Relaxed structures from a DFT study of C on O's site next to Mg on Ga's site in Ga2O3 (C2/m)

They can include metastable forms and reference structures, such as a clean host or a free molecule. Learned potentials proposed many of the starting structures, and made any amorphous part.

A periodic cell (CGa67MgO101, net moment 1 μB), relaxed in HSE06:
170
Lattice="-3.3664 -4.563 -11.2802 -1.3865 -12.168 5.6401 -10.8923 6.084 -5.6401" pbc="T T T"
Ga -13.604 -1.519 -15.259
Ga -13.582 1.509 -15.255
O -13.094 -4.57 -13.49
O -13.103 -1.528 -13.498
O -13.103 1.513 -13.491
Ga -10.218 -3.039 -12.94
Ga -10.196 0.022 -12.937
O -9.217 -4.558 -12.668
O -9.226 -1.517 -12.647
Ga -13.44 -6.087 -12.333
Ga -13.444 -3.047 -12.335
Ga -13.414 -0.017 -12.327
O -11.565 -6.102 -11.651
O -11.566 -3.034 -11.656
O -11.546 0.005 -11.648
O -5.402 -4.549 -11.521
O -7.445 -6.107 -11.025
O -13.628 -7.623 -10.911
O -13.609 -4.567 -10.922
O -7.436 -3.08 -10.871
O -13.597 -1.524 -10.916
Ga -5.536 -2.879 -10.435
Ga -5.627 -6.214 -10.258
Ga -11.719 -10.639 -10.219
Ga -11.728 -7.604 -10.218
Ga -11.733 -4.556 -10.237
Ga -11.712 -1.524 -10.232
Ga -11.701 1.523 -10.245
O -9.834 -4.547 -9.988
O -9.804 -7.602 -9.927
O -9.799 -1.525 -9.921
O -9.799 1.512 -9.905
O -3.749 -6.069 -9.841
Ga -8.811 -6.08 -9.712
Ga -8.794 -9.12 -9.601
Ga -8.825 -3.055 -9.591
Ga -8.807 -0.008 -9.621
O -12.051 -12.16 -9.067
O -12.065 -9.123 -9.069
O -5.887 -7.7 -9.079
O -12.079 -6.072 -9.083
O -12.054 -3.037 -9.072
O -5.891 -1.527 -9.119
O -12.057 0.005 -9.085
O -12.042 3.043 -9.086
O -6.483 -5.125 -8.582
C -7.76 -5.586 -8.17
O -8.363 -12.155 -7.856
O -8.292 -9.161 -7.867
O -8.326 -2.923 -7.84
O -8.338 0.034 -7.848
Ga -5.457 -10.655 -7.306
Ga -11.561 -9.086 -7.302
Ga -5.459 -7.631 -7.286
Ga -11.591 -6.071 -7.309
Ga -11.561 -3.047 -7.304
Ga -5.477 -1.539 -7.324
Ga -11.596 -0.002 -7.313
Ga -11.585 3.032 -7.315
O -10.591 -7.562 -7.072
O -10.555 -4.567 -7.053
Ga -5.422 -4.62 -7.079
O -4.477 -3.075 -7.087
O -4.454 -12.168 -7.017
O -10.599 -10.628 -7.007
O -4.455 -9.147 -7.018
O -4.421 -6.126 -6.99
O -10.603 -1.51 -7.009
O -10.606 1.515 -7.015
O -10.631 4.56 -6.967
Ga -8.717 -13.648 -6.718
Ga -8.677 -10.609 -6.703
Ga -8.616 -4.524 -6.672
Ga -2.533 -3.051 -6.692
Ga -8.683 -1.476 -6.671
Ga -8.693 1.536 -6.682
Mg -8.666 -7.644 -6.59
O -6.791 -13.647 -6.079
O -6.782 -10.658 -5.997
O -12.924 -9.121 -6.01
O -12.936 -6.08 -6.002
O -6.778 -1.493 -5.993
O -6.8 1.542 -5.995
O -6.727 -7.583 -5.945
O -6.723 -4.499 -5.817
O -8.845 -12.192 -5.279
O -8.822 -6.022 -5.261
O -2.712 -4.549 -5.288
O -8.834 -3.024 -5.271
O -2.702 -1.523 -5.296
O -8.844 0.012 -5.277
O -8.878 3.061 -5.26
O -8.827 -9.199 -5.227
Ga -6.966 -12.108 -4.592
Ga -6.953 -9.098 -4.588
Ga -13.078 -7.608 -4.602
Ga -6.942 0.012 -4.6
Ga -6.968 3.052 -4.583
Ga -6.969 -6.07 -4.54
Ga -6.949 -3.03 -4.526
O -5.05 -12.175 -4.279
O -5.037 -9.127 -4.254
O -11.164 -7.61 -4.278
O -11.185 -4.57 -4.275
O -11.174 -1.533 -4.276
O -5.03 0.019 -4.263
O -11.184 1.503 -4.283
O -5.109 -15.233 -4.229
O -5.033 -6.068 -4.235
O -5.014 -3.018 -4.249
Ga -4.076 -13.7 -3.979
Ga -4.058 -10.653 -3.982
Ga -10.182 -9.142 -3.976
Ga -4.054 -7.6 -3.982
Ga -10.172 -6.082 -3.994
Ga -4.04 -4.552 -3.97
Ga -10.185 -3.055 -3.992
Ga -4.03 -1.496 -3.99
Ga -10.19 -0.009 -3.982
O -7.277 -10.633 -3.415
O -7.31 -7.598 -3.402
O -7.315 -4.547 -3.362
O -7.297 -1.499 -3.426
O -7.294 1.526 -3.437
O -3.613 -13.702 -2.211
O -3.611 -10.661 -2.203
O -9.762 -9.114 -2.19
O -3.597 -7.608 -2.204
O -9.774 -6.085 -2.196
O -3.575 -4.568 -2.203
O -9.766 -3.053 -2.205
O -3.541 -1.498 -2.226
O -3.591 1.526 -2.18
Ga -6.846 -1.518 -1.652
Ga -6.831 -10.653 -1.641
Ga -6.84 -7.609 -1.635
Ga -6.834 -4.562 -1.609
O -5.861 -12.192 -1.379
O -5.848 -6.089 -1.352
O -5.841 -3.032 -1.375
O -5.849 -9.129 -1.349
O -12.019 -4.569 -1.333
Ga -3.93 -9.13 -1.054
Ga -3.926 -3.048 -1.086
Ga -3.944 -12.177 -1.047
Ga -10.086 -7.6 -1.037
Ga -3.941 -6.092 -1.043
Ga -10.083 -4.567 -1.043
Ga -3.949 -0.006 -1.05
O -2.032 -9.14 -0.38
O -8.197 -7.601 -0.35
O -2.043 -6.101 -0.371
O -2.036 -3.066 -0.378
O -8.203 -4.568 -0.346
O -4.096 -10.654 0.367
O -4.093 -7.616 0.359
O -10.265 -6.089 0.377
O -4.097 -4.575 0.353
Ga -2.201 -10.667 1.032
Ga -2.194 -7.631 1.022
Ga -2.211 -4.63 1.04
O -6.431 -9.116 1.388
O -6.439 -6.071 1.359
Ga -5.445 -7.585 1.647
Ga -5.432 -10.629 1.671
O -2.541 -12.178 2.223
O -2.543 -9.144 2.179
O -2.531 -6.135 2.198
Ga -2.05 -9.117 3.927
Ga -2.101 -12.178 4.004

A periodic cell (CGa67MgO101, charge -1), relaxed in HSE06:
170
Lattice="-3.3664 -4.563 -11.2802 -1.3865 -12.168 5.6401 -10.8923 6.084 -5.6401" pbc="T T T"
Ga -13.567 1.51 -15.268
O -13.104 -4.567 -13.494
O -13.147 -1.54 -13.516
O -13.102 1.522 -13.506
Ga -10.209 -3.039 -12.933
Ga -10.258 -0.038 -12.859
O -9.22 -4.556 -12.647
O -9.21 -1.522 -12.632
Ga -13.422 -6.085 -12.324
Ga -13.436 -3.039 -12.328
Ga -13.468 -0.002 -12.339
O -5.409 -4.574 -11.657
O -11.65 -0.142 -11.701
O -11.543 -6.093 -11.638
O -11.557 -3.078 -11.65
O -13.583 -7.629 -10.894
O -7.463 -6.092 -10.913
O -13.602 -4.591 -10.918
O -7.454 -3.061 -10.917
O -13.638 -1.57 -10.928
C -9.714 1.522 -10.51
Ga -11.712 -10.649 -10.218
Ga -11.699 -7.616 -10.205
Ga -5.577 -6.095 -10.242
Ga -11.705 -4.571 -10.235
Ga -5.565 -3.055 -10.248
Ga -11.722 -1.511 -10.221
Mg -11.816 1.523 -10.246
O -9.787 -7.611 -9.902
O -3.668 -6.09 -9.923
O -9.79 -4.582 -9.903
O -9.799 -1.569 -9.9
Ga -8.841 0.026 -9.707
Ga -8.81 -9.136 -9.62
Ga -8.798 -6.093 -9.611
Ga -8.802 -3.057 -9.617
O -5.917 -7.624 -9.083
O -12.035 -6.098 -9.062
O -5.911 -4.573 -9.085
O -12.06 -3.071 -9.076
O -5.885 -1.535 -9.085
O -11.983 -12.14 -9.016
O -11.973 -9.157 -9.007
O -12.138 -0.085 -9.045
O -12.139 3.128 -9.045
O -8.381 -0.005 -7.896
O -8.427 -12.13 -7.836
O -8.423 -9.165 -7.831
O -8.343 -6.093 -7.835
O -8.336 -3.055 -7.841
Ga -5.417 -10.667 -7.315
Ga -5.436 -7.617 -7.313
Ga -11.587 -6.078 -7.281
Ga -5.459 -4.564 -7.307
Ga -11.589 -3.042 -7.308
Ga -5.46 -1.511 -7.305
Ga -11.602 -0.015 -7.328
Ga -11.604 3.059 -7.329
Ga -11.642 -9.081 -7.21
O -10.604 1.523 -7.096
O -4.437 -12.19 -7.021
O -4.455 -9.141 -7.028
O -10.59 -7.598 -6.983
O -4.475 -6.087 -7.042
O -10.594 -4.559 -7.005
O -4.488 -3.035 -7.029
O -10.602 -1.528 -6.988
O -10.596 4.569 -6.99
Ga -8.668 -13.686 -6.68
Ga -8.665 -7.608 -6.669
Ga -8.683 -4.563 -6.673
Ga -2.582 -3.04 -6.692
Ga -8.69 -1.511 -6.72
Ga -8.689 1.52 -6.743
Ga -8.604 -10.648 -6.608
O -10.729 -10.645 -6.463
O -13.038 -8.977 -6.057
O -6.762 -13.728 -6.029
O -6.745 -10.656 -6.012
O -6.761 -7.579 -6.012
O -12.945 -6.044 -6.009
O -6.79 -4.554 -5.998
O -6.809 -1.504 -6.014
O -6.814 1.53 -6.021
O -2.813 -4.556 -5.353
O -8.749 -12.237 -5.305
O -8.746 -9.059 -5.297
O -8.834 -6.065 -5.265
O -8.843 -3.036 -5.271
O -2.754 -1.464 -5.282
O -8.854 0.014 -5.295
O -8.844 3.056 -5.279
Ga -6.934 -12.183 -4.587
Ga -6.93 -9.104 -4.577
Ga -13.11 -7.613 -4.579
Ga -6.946 -6.072 -4.592
Ga -6.964 -3.028 -4.592
Ga -6.974 0.015 -4.606
Ga -6.966 3.052 -4.585
O -5.042 -15.223 -4.293
O -5.034 -12.169 -4.295
O -5.035 -9.126 -4.266
O -11.184 -7.556 -4.253
O -5.045 -6.081 -4.254
O -11.175 -4.547 -4.261
O -5.062 -3.022 -4.258
O -11.181 -1.521 -4.261
O -5.067 0.016 -4.265
O -11.185 1.509 -4.316
Ga -10.227 -9.152 -4.062
Ga -4.067 -13.697 -3.992
Ga -4.05 -10.649 -3.982
Ga -4.048 -7.599 -3.976
Ga -10.184 -6.07 -3.968
Ga -4.061 -4.548 -4
Ga -10.183 -3.035 -3.973
Ga -4.066 -1.503 -3.979
Ga -10.19 0 -3.992
Ga -10.21 3.033 -4.006
O -7.272 -10.645 -3.448
O -7.273 -7.586 -3.423
O -7.293 -4.551 -3.426
O -7.309 -1.504 -3.435
O -7.301 1.536 -3.433
O -3.65 -13.673 -2.222
O -3.616 -10.646 -2.204
O -9.764 -9.12 -2.249
O -3.633 -7.61 -2.191
O -9.706 -6.078 -2.192
O -3.627 -4.557 -2.21
O -9.718 -3.047 -2.195
O -3.632 -1.505 -2.199
O -3.608 1.532 -2.209
Ga -6.849 -10.638 -1.668
Ga -6.838 -4.554 -1.652
Ga -6.839 -1.513 -1.662
Ga -6.837 -7.595 -1.647
O -5.869 -12.155 -1.373
O -5.863 -9.122 -1.361
O -11.963 -4.58 -1.379
O -5.857 -3.033 -1.36
O -5.859 -6.074 -1.339
Ga -10.073 -7.617 -1.071
Ga -3.936 -6.08 -1.054
Ga -3.936 -3.036 -1.056
Ga -3.948 -12.171 -1.041
Ga -3.946 -9.13 -1.041
Ga -10.059 -4.568 -1.032
Ga -3.938 0.009 -1.043
O -2.045 -9.118 -0.37
O -2.047 -6.085 -0.367
O -2.048 -3.048 -0.368
O -8.186 -7.609 -0.348
O -8.172 -4.563 -0.334
O -4.108 -10.626 0.363
O -4.102 -7.604 0.372
O -10.218 -6.085 0.383
O -4.102 -4.569 0.366
Ga -2.201 -10.645 1.036
Ga -2.203 -7.607 1.034
Ga -2.208 -4.572 1.029
O -6.438 -9.124 1.368
O -6.441 -6.088 1.398
Ga -5.448 -10.643 1.656
Ga -5.449 -7.606 1.657
O -2.554 -12.14 2.203
O -2.542 -9.121 2.2
O -2.542 -6.092 2.201
Ga -2.081 -12.173 3.969
Ga -2.057 -9.147 3.966

A periodic cell (CGa67MgO101, charge -2, net moment 1 μB), relaxed in HSE06:
170
Lattice="-3.3664 -4.563 -11.2802 -1.3865 -12.168 5.6401 -10.8923 6.084 -5.6401" pbc="T T T"
Ga -13.564 -1.521 -15.254
Ga -13.573 1.512 -15.252
O -13.099 -4.555 -13.491
O -13.113 -1.528 -13.478
O -13.139 1.492 -13.48
Ga -10.201 -3.031 -12.939
Ga -10.214 0.015 -12.929
O -9.22 -4.554 -12.65
O -9.225 -1.506 -12.638
Ga -13.432 -6.079 -12.329
Ga -13.446 -3.046 -12.323
Ga -13.454 -0.009 -12.31
O -11.545 -6.069 -11.665
O -5.426 -4.574 -11.622
O -11.548 -3.041 -11.647
O -11.555 -0.025 -11.636
O -13.599 -7.598 -10.926
O -7.47 -6.093 -10.922
O -13.606 -4.559 -10.93
O -7.459 -3.034 -10.911
O -13.616 -1.537 -10.911
Ga -11.728 -10.636 -10.219
Ga -11.706 -7.602 -10.23
Ga -5.584 -6.097 -10.239
Ga -11.694 -4.561 -10.239
Ga -5.585 -3.057 -10.235
Ga -11.708 -1.525 -10.231
Ga -11.717 1.53 -10.223
O -9.783 -7.609 -9.929
O -3.668 -6.094 -9.905
O -9.77 -4.552 -9.931
O -9.784 -1.522 -9.906
O -9.784 1.518 -9.903
Ga -8.808 -9.128 -9.618
Ga -8.811 -6.084 -9.621
Ga -8.794 -3.037 -9.609
Ga -8.802 0.003 -9.618
O -12.08 -12.152 -9.058
O -12.045 -9.118 -9.069
O -5.913 -7.623 -9.082
O -11.97 -6.078 -9.119
O -5.927 -4.583 -9.076
O -12.03 -3.045 -9.083
O -5.886 -1.524 -9.081
O -12.035 -0.022 -9.073
O -12.102 2.934 -9.015
O -8.315 -9.138 -7.854
O -8.31 -6.089 -7.86
O -8.28 -3.025 -7.853
O -8.351 -12.167 -7.85
O -8.323 0.002 -7.849
Ga -5.454 -10.666 -7.319
Ga -11.605 -9.112 -7.279
Ga -5.466 -7.628 -7.307
Ga -11.563 -6.067 -7.298
Ga -5.465 -4.589 -7.306
Ga -11.577 -3.047 -7.295
Ga -5.421 -1.531 -7.301
Ga -11.573 -0.006 -7.302
Ga -11.585 3.017 -7.295
O -10.551 -7.622 -7.066
O -10.51 -4.524 -7.084
O -4.455 -12.177 -7.027
O -10.596 -10.642 -7.017
O -4.468 -9.143 -7.029
O -4.481 -6.111 -7.012
O -4.488 -3.079 -7.021
O -10.567 -1.519 -7.027
O -10.576 1.506 -6.982
O -10.604 4.55 -6.984
Ga -8.691 -13.683 -6.684
Ga -8.687 -10.646 -6.692
Ga -8.681 -7.607 -6.697
Ga -8.66 -4.558 -6.702
Ga -2.557 -3.053 -6.664
Ga -8.663 -1.518 -6.691
Ga -8.667 1.519 -6.687
C -12.984 -5.887 -6.079
O -6.793 -13.693 -6.025
O -6.794 -10.662 -6.018
O -12.953 -9.212 -6.025
O -6.805 -7.615 -6.011
O -6.798 -4.571 -6.001
O -6.774 -1.508 -6.006
O -6.781 1.523 -6.003
O -8.844 -12.175 -5.276
O -8.842 -9.149 -5.278
O -8.843 -6.084 -5.29
O -2.735 -4.618 -5.271
O -8.825 -3.018 -5.282
O -2.805 -1.625 -5.307
O -8.831 0.009 -5.277
O -8.848 3.043 -5.264
Ga -6.952 -12.175 -4.606
Ga -6.973 -9.129 -4.595
Ga -6.978 -6.081 -4.595
Ga -6.96 -3.036 -4.593
Ga -6.944 0.011 -4.599
Ga -6.976 3.059 -4.583
Mg -13.164 -7.631 -4.526
O -5.067 -15.239 -4.305
O -5.043 -12.173 -4.313
O -5.067 -9.11 -4.323
O -5.069 -6.081 -4.275
O -11.156 -1.511 -4.279
O -11.179 1.522 -4.267
O -11.155 -7.605 -4.245
O -11.133 -4.538 -4.199
O -5.075 -3.054 -4.246
O -5.05 0.011 -4.249
Ga -4.081 -13.713 -4.027
Ga -4.081 -10.633 -4.016
Ga -10.198 -9.112 -3.976
Ga -4.079 -7.601 -3.982
Ga -10.2 -6.088 -3.986
Ga -4.068 -4.564 -3.979
Ga -10.165 -3.029 -3.974
Ga -4.063 -1.527 -3.994
Ga -10.181 0.008 -3.987
O -7.275 -10.656 -3.436
O -7.317 -7.602 -3.441
O -7.322 -4.559 -3.435
O -7.3 -1.509 -3.441
O -7.305 1.529 -3.43
O -3.664 -13.771 -2.27
O -3.689 -10.588 -2.255
O -9.721 -9.13 -2.195
O -3.649 -7.588 -2.212
O -9.721 -6.084 -2.194
O -3.64 -4.57 -2.199
O -9.704 -3.025 -2.197
O -3.639 -1.529 -2.203
O -3.645 1.535 -2.189
Ga -6.805 -10.648 -1.655
Ga -6.87 -7.591 -1.662
Ga -6.856 -4.553 -1.663
Ga -6.836 -1.511 -1.671
O -5.826 -12.174 -1.376
O -5.884 -9.095 -1.373
O -5.882 -6.074 -1.368
O -5.865 -3.038 -1.372
O -11.975 -4.561 -1.341
Ga -3.891 -12.22 -1.103
Ga -10.069 -4.557 -1.057
Ga -3.934 -0.003 -1.059
Ga -3.945 -9.129 -1.029
Ga -10.082 -7.6 -1.05
Ga -3.954 -6.087 -1.042
Ga -3.945 -3.045 -1.05
O -2.047 -8.987 -0.424
O -8.201 -7.592 -0.351
O -2.037 -6.054 -0.38
O -8.19 -4.555 -0.357
O -2.047 -3.046 -0.359
O -4.183 -10.467 0.396
O -4.112 -7.547 0.366
O -10.245 -6.08 0.377
O -4.104 -4.561 0.362
Ga -2.188 -7.624 1.009
Ga -2.204 -4.575 1.029
Ga -2.228 -10.734 1.077
O -6.48 -9.092 1.409
O -6.446 -6.076 1.379
Ga -5.466 -10.615 1.668
Ga -5.448 -7.595 1.653
O -2.504 -9.131 2.18
O -2.526 -6.099 2.185
O -2.668 -12.131 2.322
Ga -2.086 -12.169 4.01
Ga -2.077 -9.14 3.953

A periodic cell (CGa67MgO101, net moment 1 μB), relaxed in DD-r2SCAN (26.5% exact exchange):
170
Lattice="-3.3153 -4.5262 -11.2031 -1.3831 -12.0698 5.6015 -10.7797 6.0349 -5.6015" pbc="T T T"
Ga -13.445 -1.506 -15.153
Ga -13.42 1.496 -15.148
O -12.94 -4.533 -13.396
O -12.949 -1.515 -13.404
O -12.948 1.501 -13.396
Ga -10.105 -3.014 -12.85
Ga -10.082 0.021 -12.848
O -9.107 -4.522 -12.583
O -9.115 -1.506 -12.561
Ga -13.293 -6.038 -12.246
Ga -13.295 -3.022 -12.248
Ga -13.264 -0.016 -12.24
O -11.434 -6.052 -11.566
O -11.435 -3.01 -11.571
O -11.415 0.004 -11.562
O -5.332 -4.513 -11.438
O -7.363 -6.058 -10.951
O -13.484 -7.561 -10.839
O -13.466 -4.53 -10.849
O -7.352 -3.053 -10.799
O -13.453 -1.512 -10.843
Ga -5.471 -2.862 -10.351
Ga -11.593 -10.554 -10.15
Ga -5.561 -6.154 -10.177
Ga -11.609 -4.52 -10.166
Ga -11.587 -1.511 -10.161
Ga -11.576 1.511 -10.173
Ga -11.605 -7.544 -10.148
O -9.701 -7.546 -9.861
O -9.726 -4.51 -9.916
O -3.696 -6.019 -9.769
O -9.693 -1.511 -9.848
O -9.693 1.5 -9.833
Ga -8.717 -6.035 -9.653
Ga -8.703 -0.007 -9.552
Ga -8.691 -9.048 -9.535
Ga -8.722 -3.029 -9.525
O -5.828 -1.516 -9.05
O -11.93 -12.063 -9.003
O -11.945 -9.052 -9.006
O -5.824 -7.636 -9.013
O -11.957 -6.023 -9.02
O -11.932 -3.013 -9.007
O -11.936 0.005 -9.021
O -11.92 3.02 -9.021
O -6.392 -5.061 -8.551
C -7.669 -5.548 -8.118
O -8.262 -12.058 -7.8
O -8.191 -9.09 -7.814
O -8.227 -2.902 -7.786
O -8.238 0.033 -7.792
Ga -5.4 -10.568 -7.256
Ga -11.445 -9.014 -7.252
Ga -11.473 -6.02 -7.259
Ga -11.443 -3.022 -7.252
Ga -5.416 -1.524 -7.27
Ga -11.48 -0.002 -7.262
Ga -11.47 3.008 -7.262
Ga -5.399 -7.569 -7.235
O -4.4 -12.069 -6.97
O -10.485 -10.543 -6.961
O -4.4 -9.073 -6.97
O -10.479 -7.502 -7.027
Ga -5.358 -4.579 -7.043
O -10.439 -4.529 -7.007
O -4.417 -3.045 -7.034
O -10.488 -1.497 -6.963
O -10.492 1.503 -6.968
O -4.366 -6.076 -6.942
O -10.517 4.524 -6.921
Ga -8.62 -13.539 -6.667
Ga -8.582 -10.524 -6.653
Ga -8.519 -4.487 -6.623
Ga -2.495 -3.024 -6.644
Ga -8.588 -1.465 -6.622
Ga -8.598 1.523 -6.633
Mg -8.572 -7.582 -6.547
O -6.715 -13.538 -6.025
O -6.706 -10.572 -5.95
O -12.789 -9.048 -5.964
O -12.8 -6.03 -5.957
O -6.651 -7.52 -5.9
O -6.7 -1.481 -5.946
O -6.723 1.53 -5.948
O -6.645 -4.46 -5.784
O -2.68 -4.512 -5.253
O -2.668 -1.509 -5.261
O -8.755 -12.093 -5.243
O -8.738 -9.125 -5.194
O -8.731 -5.968 -5.231
O -8.743 -2.997 -5.238
O -8.754 0.013 -5.242
O -8.787 3.036 -5.227
Ga -6.894 -12.013 -4.559
Ga -6.883 -9.026 -4.556
Ga -12.948 -7.545 -4.569
Ga -6.871 0.014 -4.566
Ga -6.896 3.028 -4.551
Ga -6.894 -6.021 -4.513
Ga -6.875 -3.003 -4.498
O -5.055 -15.112 -4.193
O -4.998 -12.078 -4.244
O -4.985 -9.053 -4.22
O -11.053 -7.547 -4.246
O -4.98 -6.019 -4.201
O -11.074 -4.531 -4.243
O -4.96 -2.992 -4.214
O -11.063 -1.52 -4.243
O -4.977 0.02 -4.228
O -11.073 1.492 -4.25
Ga -4.01 -10.567 -3.953
Ga -4.006 -7.539 -3.953
Ga -10.065 -6.032 -3.967
Ga -10.077 -3.029 -3.962
Ga -3.979 -1.483 -3.96
Ga -10.082 -0.008 -3.952
Ga -4.027 -13.591 -3.948
Ga -10.076 -9.067 -3.946
Ga -3.99 -4.514 -3.941
O -7.21 -10.548 -3.39
O -7.244 -7.536 -3.379
O -7.231 -1.486 -3.401
O -7.228 1.515 -3.411
O -7.246 -4.509 -3.343
O -3.564 -13.59 -2.194
O -3.565 -10.573 -2.187
O -9.659 -9.04 -2.174
O -3.552 -7.546 -2.188
O -9.671 -6.036 -2.182
O -3.529 -4.531 -2.186
O -9.663 -3.027 -2.188
O -3.494 -1.486 -2.209
O -3.544 1.513 -2.163
Ga -6.769 -10.565 -1.629
Ga -6.778 -7.546 -1.625
Ga -6.772 -4.525 -1.6
Ga -6.784 -1.505 -1.64
O -5.8 -12.091 -1.369
O -5.782 -3.007 -1.369
O -5.789 -9.054 -1.341
O -5.789 -6.039 -1.346
O -11.904 -4.532 -1.324
Ga -3.885 -3.023 -1.075
Ga -3.902 -12.077 -1.038
Ga -3.889 -9.056 -1.044
Ga -9.989 -7.538 -1.03
Ga -3.9 -6.042 -1.035
Ga -9.987 -4.53 -1.036
Ga -3.908 -0.007 -1.041
O -2.009 -9.066 -0.372
O -2.021 -6.051 -0.363
O -2.014 -3.039 -0.367
O -8.117 -7.539 -0.344
O -8.124 -4.531 -0.341
O -4.063 -4.537 0.348
O -4.061 -10.567 0.363
O -4.058 -7.555 0.355
O -10.171 -6.039 0.371
Ga -2.183 -10.579 1.027
Ga -2.177 -7.568 1.017
Ga -2.193 -4.588 1.033
O -6.375 -9.042 1.383
O -6.383 -6.023 1.354
Ga -5.391 -7.524 1.639
Ga -5.378 -10.542 1.663
O -2.529 -12.079 2.209
O -2.531 -9.07 2.167
O -2.519 -6.083 2.184
Ga -2.046 -9.043 3.904
Ga -2.098 -12.079 3.979

A periodic cell (CGa67MgO101, charge -1), relaxed in DD-r2SCAN (26.5% exact exchange):
170
Lattice="-3.3153 -4.5262 -11.2031 -1.3831 -12.0698 5.6015 -10.7797 6.0349 -5.6015" pbc="T T T"
Ga -13.412 1.499 -15.164
O -12.952 -4.53 -13.401
O -12.996 -1.528 -13.424
O -12.951 1.511 -13.415
Ga -10.097 -3.011 -12.843
Ga -10.139 -0.031 -12.77
O -9.112 -4.518 -12.561
O -9.1 -1.508 -12.546
Ga -13.321 -0.001 -12.255
Ga -13.276 -6.035 -12.237
Ga -13.29 -3.015 -12.243
O -11.415 -6.043 -11.553
O -5.338 -4.536 -11.573
O -11.428 -3.051 -11.565
O -11.519 -0.139 -11.618
O -13.442 -7.566 -10.824
O -7.379 -6.041 -10.841
O -13.46 -4.552 -10.847
O -7.37 -3.035 -10.844
C -9.606 1.512 -10.41
Ga -5.511 -6.045 -10.172
Ga -11.582 -4.532 -10.164
Ga -5.5 -3.029 -10.177
Ga -11.598 -1.497 -10.155
Mg -11.699 1.512 -10.177
Ga -11.587 -10.562 -10.147
Ga -11.575 -7.554 -10.134
O -3.622 -6.04 -9.854
O -9.682 -7.548 -9.83
O -9.685 -4.543 -9.831
O -9.694 -1.556 -9.827
Ga -8.707 -9.06 -9.552
Ga -8.731 0.019 -9.633
Ga -8.697 -6.042 -9.544
Ga -8.699 -3.032 -9.55
O -11.864 -12.041 -8.953
O -5.857 -7.561 -9.02
O -11.917 -6.047 -8.999
O -5.851 -4.535 -9.022
O -11.942 -3.044 -9.014
O -5.823 -1.521 -9.021
O -12.025 -0.085 -8.983
O -12.025 3.107 -8.983
O -11.854 -9.081 -8.945
O -8.329 -12.031 -7.78
O -8.325 -9.089 -7.776
O -8.245 -6.041 -7.781
O -8.237 -3.029 -7.786
O -8.277 -0.005 -7.837
Ga -5.366 -10.581 -7.263
Ga -5.38 -7.555 -7.263
Ga -5.402 -4.526 -7.256
Ga -11.475 -3.015 -7.259
Ga -5.403 -1.497 -7.254
Ga -11.488 -0.012 -7.279
Ga -11.49 3.035 -7.279
Ga -11.52 -9.011 -7.16
Ga -11.472 -6.028 -7.231
O -10.49 1.513 -7.052
O -4.386 -12.09 -6.975
O -4.404 -9.068 -6.983
O -4.422 -6.037 -6.998
O -10.483 -4.52 -6.959
O -4.435 -3.009 -6.985
O -10.478 -7.535 -6.936
O -10.491 -1.513 -6.943
O -10.484 4.533 -6.946
Ga -8.597 -1.499 -6.669
Ga -8.595 1.51 -6.692
Ga -8.576 -13.576 -6.634
Ga -8.525 -10.56 -6.561
Ga -8.573 -7.542 -6.622
Ga -8.59 -4.524 -6.626
Ga -2.548 -3.014 -6.647
O -10.609 -10.557 -6.433
O -6.688 -13.615 -5.984
O -6.677 -10.567 -5.965
O -12.904 -8.904 -6.013
O -6.687 -7.516 -5.967
O -12.813 -5.995 -5.964
O -6.715 -4.515 -5.952
O -6.733 -1.491 -5.966
O -6.739 1.519 -5.973
O -8.664 -12.14 -5.267
O -8.661 -8.981 -5.26
O -2.717 -7.591 -5.257
O -2.787 -4.519 -5.322
O -2.725 -1.45 -5.251
O -8.767 0.016 -5.261
O -8.746 -6.013 -5.232
O -8.756 -3.009 -5.238
O -8.757 3.032 -5.245
Ga -6.865 -12.082 -4.556
Ga -12.983 -7.55 -4.551
Ga -6.876 -6.021 -4.56
Ga -6.893 -3.002 -4.56
Ga -6.903 0.016 -4.572
Ga -6.895 3.029 -4.551
Ga -6.861 -9.029 -4.546
O -4.992 -15.098 -4.262
O -4.983 -12.068 -4.263
O -11.078 1.497 -4.283
O -4.984 -9.05 -4.233
O -11.076 -7.492 -4.22
O -4.994 -6.03 -4.222
O -11.067 -4.508 -4.229
O -5.01 -2.996 -4.225
O -11.073 -1.507 -4.229
O -5.015 0.016 -4.231
Ga -4.021 -13.584 -3.965
Ga -4.002 -10.56 -3.953
Ga -10.113 -9.068 -4.026
Ga -4.013 -4.51 -3.97
Ga -10.085 0.001 -3.963
Ga -10.106 3.009 -3.978
Ga -3.999 -7.536 -3.947
Ga -10.078 -6.017 -3.939
Ga -10.078 -3.008 -3.945
Ga -4.017 -1.491 -3.95
O -7.209 -10.557 -3.423
O -7.208 -7.522 -3.398
O -7.228 -4.512 -3.401
O -7.245 -1.491 -3.41
O -7.236 1.525 -3.407
O -3.607 -13.56 -2.208
O -3.573 -10.558 -2.188
O -9.656 -9.042 -2.229
O -3.591 -7.548 -2.175
O -9.604 -6.026 -2.176
O -3.585 -4.519 -2.193
O -9.618 -3.021 -2.18
O -3.589 -1.491 -2.182
O -3.564 1.519 -2.193
Ga -6.79 -10.55 -1.656
Ga -6.777 -7.532 -1.635
Ga -6.779 -4.516 -1.64
Ga -6.779 -1.499 -1.649
O -5.812 -12.055 -1.366
O -5.806 -9.046 -1.353
O -11.849 -4.543 -1.372
O -5.8 -3.007 -1.352
O -5.803 -6.024 -1.332
Ga -9.976 -7.552 -1.059
Ga -3.911 -12.071 -1.034
Ga -3.908 -9.055 -1.033
Ga -3.899 -6.03 -1.045
Ga -9.963 -4.53 -1.023
Ga -3.898 -3.011 -1.047
Ga -3.9 0.009 -1.035
O -2.025 -9.043 -0.363
O -2.027 -6.035 -0.361
O -2.028 -3.022 -0.362
O -8.107 -7.545 -0.34
O -8.094 -4.525 -0.327
O -4.074 -10.539 0.357
O -4.069 -7.541 0.367
O -10.128 -6.035 0.377
O -4.069 -4.531 0.36
Ga -2.187 -10.558 1.029
Ga -2.188 -7.544 1.027
Ga -2.194 -4.534 1.022
O -6.383 -9.05 1.363
O -6.385 -6.037 1.392
Ga -5.397 -10.557 1.646
Ga -5.397 -7.544 1.648
O -2.545 -12.041 2.188
O -2.534 -9.046 2.186
O -2.534 -6.042 2.187
Ga -2.077 -12.075 3.941
Ga -2.053 -9.073 3.939
